Relaxed structures from a DFT study of interstitial H near the interface of amorphous HfO2 on amorphous InGa3Zn2O8

They can include metastable forms and reference structures, such as a clean host or a free molecule. Learned potentials proposed many of the starting structures, and made any amorphous part.

A periodic cell (Ga60HHf80In20O320Zn40, charge -1), relaxed in HSE06:
521
Lattice="11 11 0 -11 11 0 0 0 25.96" pbc="T T T"
O -4.752 8.389 0.012
O 6.229 8.405 0.016
Ga 0.855 4.831 0.159
Ga 0.859 15.841 0.157
O 0.642 1.338 0.401
O 0.633 12.344 0.414
Ga -9.21 9.366 0.565
Ga 1.782 9.364 0.567
O 4.489 5.745 0.745
O -6.703 10.985 0.67
O 4.279 10.992 0.667
O 4.496 16.74 0.739
O 0.457 8.103 0.85
O -0.738 5.837 0.927
O -7.58 8.454 0.907
O 3.414 8.46 0.913
O -0.733 16.847 0.926
O 0.439 19.127 0.858
Zn -6.234 12.887 1.003
Zn 4.763 12.891 0.994
In -1.242 2.433 1.108
In -1.248 13.452 1.119
O -3.291 9.967 1.278
O 7.718 9.954 1.277
O 1.81 5.512 1.642
O 1.812 16.519 1.642
O -3.823 5.845 1.695
Zn -3.705 11.85 1.689
Zn 7.296 11.84 1.675
O -3.831 16.852 1.704
Zn -3.936 7.962 1.772
Zn 7.061 7.971 1.771
In -1.228 9.804 1.826
In 9.784 9.79 1.817
O -9.949 10.378 1.96
O 1.033 10.376 1.962
Ga -6.505 9.776 2.097
Ga 4.486 9.777 2.089
Ga -9.594 12.291 2.149
O -4.785 13.629 2.146
O 6.213 13.624 2.141
Zn -5.315 15.583 2.073
Zn 5.69 15.579 2.076
Ga 0.497 6.77 2.249
Ga 1.4 12.299 2.156
O -7.847 13.029 2.196
O 3.148 13.037 2.19
Ga 0.497 17.775 2.247
O -2.005 7.785 2.35
O 0.588 3.026 2.397
O 0.583 14.038 2.406
In 3.454 17.768 2.447
O -2.012 18.773 2.36
Ga -2.117 5.616 2.533
In 3.449 6.767 2.454
O 9.349 11.844 2.466
O -1.664 11.861 2.478
Ga -2.123 16.634 2.543
O -2.095 3.727 2.551
O -2.096 14.743 2.567
Zn 2.605 3.849 2.696
Zn 2.604 14.854 2.702
O -5.79 8.081 2.856
O 5.203 8.086 2.855
O -5.229 11.06 2.985
O 5.773 11.054 2.964
O 1.705 7.85 3.134
O 1.712 18.848 3.131
O 4.208 4.917 3.371
O 4.208 15.924 3.371
O -0.416 5.794 3.533
O -7.657 10.161 3.485
O 3.336 10.178 3.476
O -0.416 16.809 3.539
Zn -3.466 13.896 3.622
Zn 7.546 13.875 3.613
Ga -9.494 9.652 3.73
Ga 1.503 9.658 3.727
Zn -6.966 12.008 3.722
Zn 4.049 12.019 3.709
Ga 0.143 4.069 3.886
Ga 0.137 15.084 3.891
O -0.731 9.651 3.976
O -0.714 20.634 3.966
O -9.832 11.757 4.087
O 1.156 11.776 4.085
O -2.819 6.059 4.295
O -2.818 17.056 4.313
In -1.98 7.974 4.492
Ga -4.274 10.668 4.481
Ga 6.741 10.668 4.456
In -0.931 11.802 4.506
In 10.083 11.784 4.499
In -1.97 18.968 4.504
O 1.876 4.288 4.557
O 1.875 15.293 4.567
Ga -5.584 7.894 4.713
Ga 5.424 7.901 4.704
O -3.931 8.901 4.687
O 7.078 8.903 4.68
O 3.455 6.912 4.874
O 8.021 11.978 4.927
O 3.463 17.92 4.884
O -0.764 2.961 5.035
O -2.992 11.978 4.953
O -0.762 13.986 5.057
O -4.415 14.59 5.098
O 6.597 14.588 5.08
Ga 3.435 5.069 5.156
Ga 3.439 16.074 5.161
O -7.331 12.951 5.3
O 3.675 13.002 5.262
Ga -3.791 5.209 5.553
O 1.586 9.305 5.572
Ga -3.801 16.214 5.567
O 1.598 20.31 5.583
O -5.106 6.459 5.715
O 5.881 6.464 5.711
O 5.852 11.278 5.942
O -5.151 11.25 5.988
In -9.115 12.24 6.037
In 1.883 12.332 6.008
Ga 2.736 8.036 6.114
Ga 2.746 19.037 6.135
Zn -5.956 13.925 6.177
Zn 5.06 13.937 6.167
O -6.447 8.713 6.34
O 4.543 8.727 6.31
O -1.283 7.917 6.441
O -1.286 18.916 6.459
O -0.21 0.333 6.554
O -0.21 11.358 6.552
Zn -0.008 9.348 6.673
Zn 0.008 20.326 6.702
Ga -0.57 3.399 6.803
O 4.048 4.552 6.827
Ga -3.571 12.121 6.772
Ga 7.451 12.131 6.751
Ga -0.582 14.443 6.824
O 4.059 15.557 6.831
Ga -6.291 10.395 7.127
Ga 4.705 10.422 7.065
O 1.03 2.639 7.323
O -0.47 5.148 7.28
O -3.06 5.203 7.269
O 1.019 13.675 7.34
O -3.076 16.222 7.286
O -0.489 16.18 7.346
Zn -5.345 7.255 7.412
Zn 5.634 7.271 7.401
O -8.006 11.018 7.426
O 2.997 11.063 7.351
O -1.922 2.332 7.581
Ga -1.879 6.627 7.608
O 6.32 13.349 7.557
O -4.689 13.35 7.573
O -1.93 13.36 7.594
Ga -1.903 17.654 7.647
O 2.008 7.44 7.684
O 2.021 18.448 7.707
O -2.696 10.791 7.79
O 8.296 10.787 7.769
O -3.594 7.667 8.214
O 7.375 7.693 8.211
Ga 9.916 11.637 8.221
Ga -1.09 11.679 8.199
Zn 0.913 5.893 8.273
Zn 0.886 16.936 8.353
O 0.387 9.86 8.649
O -5.217 10.412 8.597
O 5.754 10.45 8.552
In -3.32 3.629 8.685
In -3.339 14.651 8.695
O 0.358 20.851 8.672
Ga 4.156 4.693 8.769
Ga -3.551 9.432 8.839
Ga 7.401 9.46 8.829
Ga 4.187 15.704 8.777
O -6.46 6.689 8.883
O 4.509 6.709 8.862
Ga 2.169 10.421 8.87
Zn 1.727 2.645 9.039
Ga -8.838 10.369 8.956
Zn 1.745 13.75 9.049
O -7.267 13.884 9.122
O 3.749 13.906 9.129
O -0.803 6.917 9.195
Zn 5.49 12.541 9.154
Zn -5.536 12.577 9.17
O -0.846 17.957 9.258
Ga 2.817 7.433 9.413
Ga 2.849 18.419 9.432
O 3.413 9.23 9.508
O -5.04 15.675 9.533
O 6 15.668 9.541
O 2.367 5.497 9.582
O -7.537 9.211 9.565
O 2.359 16.497 9.617
Ga -0.273 8.726 10
O 1.944 11.844 9.976
O -1.092 12.027 10.035
O -2.046 9.347 10.114
O 8.865 9.411 10.12
O -9.115 11.779 10.056
O 9.915 12.024 10.051
O -3.837 13.104 10.111
O 7.172 13.085 10.094
Ga -0.327 19.758 10.056
In -4.672 6.661 10.178
In 6.257 6.677 10.167
O -2.141 4.189 10.441
O 6.324 8.872 10.443
O -4.567 8.852 10.458
O -2.192 15.232 10.469
O 1.328 7.864 10.583
Ga -6.122 9.915 10.648
Ga 4.781 9.918 10.642
O 1.36 18.901 10.558
Ga -1.445 5.894 10.668
O -6.19 11.73 10.729
O 4.821 11.727 10.739
Ga -1.524 16.939 10.735
O 1.132 3.215 10.756
O 1.062 14.248 10.771
Ga 8.308 11.947 10.996
Ga -2.69 11.982 11.004
O -2.936 17.965 11.132
O -2.851 6.888 11.157
Zn 0.488 11.512 11.156
In -7.691 13.031 11.168
In 3.353 13.05 11.167
Zn 0.425 0.423 11.303
Ga 1.857 4.853 11.425
Ga 1.836 15.862 11.508
O 3.564 4.062 11.64
Ga 7.835 8.88 11.649
Zn -3.743 14.5 11.609
Zn 7.276 14.473 11.6
O 3.562 15.061 11.645
O -0.031 5.369 11.689
Ga -3.05 8.842 11.657
O 0.121 9.65 11.835
O -0.113 16.424 11.761
O 0.019 20.587 11.828
O -5.872 6.688 11.873
O 5.06 6.696 11.865
In -0.693 3.158 12.007
In -0.699 14.182 12.067
O -3.314 10.727 12.181
O 7.562 10.749 12.169
O 4.309 9.4 12.323
O -6.432 9.431 12.374
Ga 1.268 19.085 12.441
Ga 4.74 5.074 12.529
Ga 1.155 8.081 12.485
O -2.576 13.13 12.498
O 8.421 13.097 12.484
Ga 4.761 16.067 12.511
O 2.112 6.387 12.797
O 2.148 17.39 12.765
O 0.138 1.447 12.887
O 0.11 12.343 12.878
O -8.036 12.062 12.962
O 2.894 12.113 12.959
O -4.787 15.114 13.011
O 6.22 15.089 12.998
Zn 5.546 8.168 13.129
Zn -5.301 8.089 13.184
O 1.387 3.876 13.328
O -3.396 8.292 13.344
O 1.358 14.934 13.29
O -0.401 7.462 13.406
O 7.436 8.393 13.352
H -2.057 16.942 13.397
Zn -0.563 10.442 13.463
O -0.221 18.676 13.536
Zn -7.498 10.283 13.626
Zn 3.366 10.313 13.631
O -1.249 4.191 13.799
Zn -0.75 20.551 13.764
Hf 0.236 5.567 13.859
Hf 0.057 16.675 13.902
Hf 1.689 2.093 14.049
O -1.07 14.957 14.001
O 2.26 19.665 14.011
O 2.112 8.634 14.076
Hf -3.558 11.774 14.098
Hf 7.45 11.768 14.066
Hf 1.67 13.189 14.072
O 4.275 16.233 14.341
O 4.284 5.252 14.361
Zn -2.721 17.976 14.391
Zn -2.052 7.565 14.508
Hf 3.173 6.93 14.695
O -2.066 10.641 14.704
O 8.888 10.603 14.708
O -5.204 13.008 14.724
O 5.789 13.004 14.724
Hf 3.183 17.919 14.673
O -6.044 7.908 14.965
O 4.914 7.934 14.952
O 0.432 10.583 15.123
Hf -5.342 14.977 15.078
Hf 5.657 14.975 15.068
O 0.41 21.501 15.06
O 1.65 5.708 15.344
O -4.862 10.592 15.276
O 6.103 10.596 15.272
O 8.584 13.087 15.287
O 1.597 16.765 15.303
O -2.485 13.052 15.371
O 3.255 10.632 15.535
O -7.728 10.658 15.528
O -7.789 13.582 15.505
O 3.156 13.573 15.504
O -3.722 4.989 15.607
O -0.937 5.924 15.615
O -3.696 15.989 15.609
O 0.655 1.952 15.779
Hf -1.896 4.067 15.771
O 0.592 13.013 15.776
O -0.937 16.868 15.761
Hf -1.857 15.01 15.872
Hf 10.017 11.75 16.019
O -3.017 7.881 16.139
Hf -1.005 11.771 16.099
Hf -6.358 11.981 16.117
Hf 4.642 11.958 16.106
O -3.093 18.793 16.114
Hf -9.365 9.403 16.153
Hf 1.59 9.395 16.176
Hf -4.824 8.813 16.424
Hf 6.161 8.823 16.417
O 2.742 7.642 16.607
O 2.779 18.653 16.595
O 0.01 8.047 16.758
O 0.054 19.051 16.763
O -0.027 4.011 16.97
Hf 0.66 6.129 17.063
O -5.574 14.921 17.081
O 5.411 14.905 17.072
O -0.016 14.982 17.08
Hf 0.679 17.127 17.074
Hf 1.897 2.932 17.155
Hf 1.872 13.912 17.191
O -0.93 10.329 17.527
O 10.042 10.318 17.47
O -5.479 7.128 17.561
O 5.485 7.136 17.557
O -5.021 12.166 17.628
O 5.975 12.158 17.615
O -2.533 4.214 17.708
Hf -1.847 19.401 17.674
O -1.39 1.769 17.827
Hf -4.15 5.539 17.819
Hf -1.861 8.435 17.756
O -2.562 15.209 17.779
Hf -4.154 16.567 17.827
O -3.521 9.618 17.926
O 7.486 9.598 17.882
O -6.056 9.657 17.909
O 4.942 9.665 17.921
O 2.166 10.015 17.93
O -8.855 10.065 17.906
O -7.47 12.805 17.879
O -1.411 12.789 17.88
O 3.52 12.785 17.88
O 2.165 4.786 17.998
O 2.187 15.778 17.998
Hf -7.284 8.017 18.439
Hf 3.694 8.026 18.443
O 1.107 1.772 18.608
O 1.095 12.702 18.613
O -2.752 6.775 18.68
O -2.745 17.786 18.677
Hf -5.701 13.783 18.829
Hf 5.291 13.767 18.823
Hf -0.909 3.572 18.864
O -0.238 5.684 18.893
Hf -0.924 14.596 18.931
O -0.23 16.695 18.926
O 1.676 7.461 19.013
O 1.693 18.462 19.003
Hf -4.582 10.879 19.211
Hf 6.413 10.858 19.186
Hf 10.072 11.354 19.208
Hf -0.905 11.379 19.257
Hf 2.695 11.425 19.328
Hf -8.317 11.454 19.318
O -4.88 15.695 19.472
O 6.127 15.669 19.46
O -0.862 19.379 19.515
O -0.862 8.359 19.56
O 3.845 6.37 19.657
O 3.859 17.363 19.651
O -4.07 13.048 19.821
O 6.93 13.037 19.803
Hf 1.786 5.57 19.916
Hf 1.795 16.573 19.916
O -6.36 11.896 19.991
O 4.647 11.888 19.988
O -7.711 9.368 20.088
O 3.291 9.362 20.108
O 8.359 10.747 20.081
O -2.627 10.76 20.109
O -10.227 10.737 20.164
O 0.786 10.721 20.195
O 0.74 3.852 20.333
O -2.1 4.456 20.268
O 0.768 14.841 20.332
O -2.1 15.487 20.329
O -1.115 2.014 20.414
Hf -1.538 6.441 20.439
O -6.812 14.399 20.439
O 4.186 14.395 20.436
Hf -1.536 17.477 20.442
Hf 0.964 8.712 20.512
O -1.102 13.03 20.462
Hf 0.966 19.724 20.484
O -4.856 9.704 20.918
O 6.136 9.7 20.906
Hf 4.733 5.288 21.19
O -8.623 12.534 21.15
O 2.389 12.523 21.151
Hf 4.738 16.28 21.188
O 0.406 6.732 21.272
O -2.936 7.641 21.323
Hf 7.59 14.246 21.256
Hf -3.425 14.258 21.283
O 0.41 17.755 21.267
O -2.95 18.65 21.323
Hf 0.568 2.222 21.497
Hf 0.594 13.225 21.523
O 2.66 5.563 21.746
O 2.664 16.574 21.745
Hf -2.896 9.589 21.792
Hf 8.087 9.597 21.778
Hf -6.621 9.021 21.867
Hf 4.381 9.018 21.877
O -0.738 9.423 21.936
O -0.75 20.424 21.915
O -4.369 4.885 21.993
O -5.722 7.148 22.003
O 5.273 7.149 22.011
Hf -6.787 12.972 22.005
Hf 4.223 12.969 22.003
O -4.375 15.895 22.012
O 2.278 8.402 22.144
O 2.279 19.417 22.132
O -1.879 5.69 22.501
O -6.738 10.936 22.538
O 4.266 10.935 22.543
O -4.782 13.137 22.523
O 6.225 13.128 22.509
O -1.875 16.728 22.541
O -2.301 2.762 22.894
Hf -3.78 6.659 22.948
O -2.308 13.771 22.91
O -6.771 14.94 22.905
O 4.231 14.938 22.9
Hf -3.782 17.672 22.962
O 0.49 3.407 23.109
Hf 1.627 6.736 23.067
O 0.501 14.417 23.12
Hf 1.631 17.754 23.062
O 0.423 0.894 23.232
O 0.423 11.901 23.245
O -3.88 8.709 23.443
O 7.099 8.722 23.434
O -2.337 10.71 23.479
O 8.65 10.716 23.463
Hf -0.346 10.117 23.732
Hf -0.36 21.12 23.711
Hf -1.311 4.296 23.807
Hf -1.306 15.302 23.811
O 0.352 8.186 23.983
O -6.752 8.9 24.019
O 4.231 8.899 24.026
O -7.823 12.683 24.024
O 3.171 12.683 24.026
O 0.354 19.198 23.977
O 3.084 6.329 24.413
Hf -3.901 13.223 24.416
Hf 7.101 13.21 24.401
O 3.087 17.335 24.409
O 0.288 5.763 24.489
O -5.23 5.952 24.47
O 5.768 5.959 24.48
O 0.292 16.774 24.489
Hf -7.06 10.839 24.569
Hf 3.931 10.839 24.57
Hf 1.277 2.134 24.665
O -2.589 6.725 24.749
O -4.899 11.31 24.715
O 6.092 11.306 24.717
Hf 1.277 13.138 24.68
Hf 4.13 4.469 24.776
Hf 4.134 15.468 24.773
O -2.609 17.774 24.778
O -2.979 3.978 24.959
O -9.058 10.311 24.981
O 1.919 10.312 24.981
O -2.975 14.999 24.967
Hf -3.513 9.903 25.113
Hf 7.485 9.902 25.11
Hf -0.819 7.339 25.383
Hf -6.393 7.438 25.362
Hf 4.599 7.44 25.369
O -5.579 14.011 25.417
O 5.421 14.005 25.404
Hf -0.819 18.348 25.378
O -0.334 3.473 25.514
O 2.319 3.797 25.46
O -1.403 9.409 25.487
O -0.332 14.482 25.52
O 2.321 14.802 25.462
O -1.404 20.419 25.471
Zn -3.769 5.506 25.787
Zn -3.769 16.522 25.796
O -2.775 12.383 25.908
O 8.224 12.363 25.896
